Crystal record: MgTl2HfTe4 (P42/mcm)

MgTl2HfTe4 was modelled from MgTl2SnTe4 (I-42m; itself a constructed crystal) by replacing Sn by Hf, then rearranging the Mg and Hf atoms into a pattern of space group P42/mcm.

r2SCAN: meta-GGA DFT (VASP), gave the structure
PBEsol: plane-wave DFT (VASP), relaxed for itself
PET-OMAD-S: machine-learned potential, relaxed for itself

Computing times, on virtual CPUs of a shared Intel Xeon server
Method | k-points | One run
r2SCAN (VASP) | 5×4×4 | not given
r2SCAN (GPAW) | 5×4×4 | 22 min on 8 CPUs
PBEsol (VASP) | 5×4×4 | not given
SCAN (VASP) | 5×4×4 | not given
TM (VASP) | 5×4×4 | not given
HSE06 (VASP) | 6×4×4 | not given
PET-OMAD-S | n/a | under 1 s on 1 CPU
One run is the wall time to compute the 16-atom cell from scratch, at fixed geometry with those k-points, plus any analysis of its bands, orbitals and charges, which differs between methods. HSE06 (VASP) takes its exact exchange from every second k-point along each axis.

A machine-learned potential finds that this structure, once disturbed, distorts and gains at least 72 meV per atom. The density of states is a broadened average over interpolated bands, and can be 20% or more from the value at the Fermi level itself.

data_MgTl2HfTe4
_symmetry_space_group_name_H-M 'P42/mcm'
_symmetry_Int_Tables_number 132
_cell_length_a 8.484
_cell_length_b 8.484
_cell_length_c 7.307
_cell_angle_alpha 90
_cell_angle_beta 90
_cell_angle_gamma 90
loop_
_atom_site_label
_atom_site_fract_x
_atom_site_fract_y
_atom_site_fract_z
Mg1 0 0 0.25
Hf1 0.5 0.5 0.25
Te1 0.1818 0.1818 0
Te2 0.3262 0.6738 0
Tl1 0 0.5 0.25

Method | Formation energy (eV/atom) | Volume per atom (Å³) | Density of states within 0.4 eV of E_F (states/eV per atom)
r2SCAN | −0.613 | 32.87 | 0.22
PBEsol | −0.449 | 30.12 | 0.27
PET-OMAD-S | −0.453 | 30.22 | n/a

It has no band gap in r2SCAN, and the states at the Fermi level are mainly Hf d and Te p. Local-orbital vdW-DF2 in the program SIESTA disagrees on the volume per atom, giving 37.64 Å³.

At 0 K, PET-OMAD-S finds it unstable, with imaginary vibration at the zone centre (down to 32i cm⁻¹). In r2SCAN another ordering, of space group I-42m, lies 102 meV/atom lower.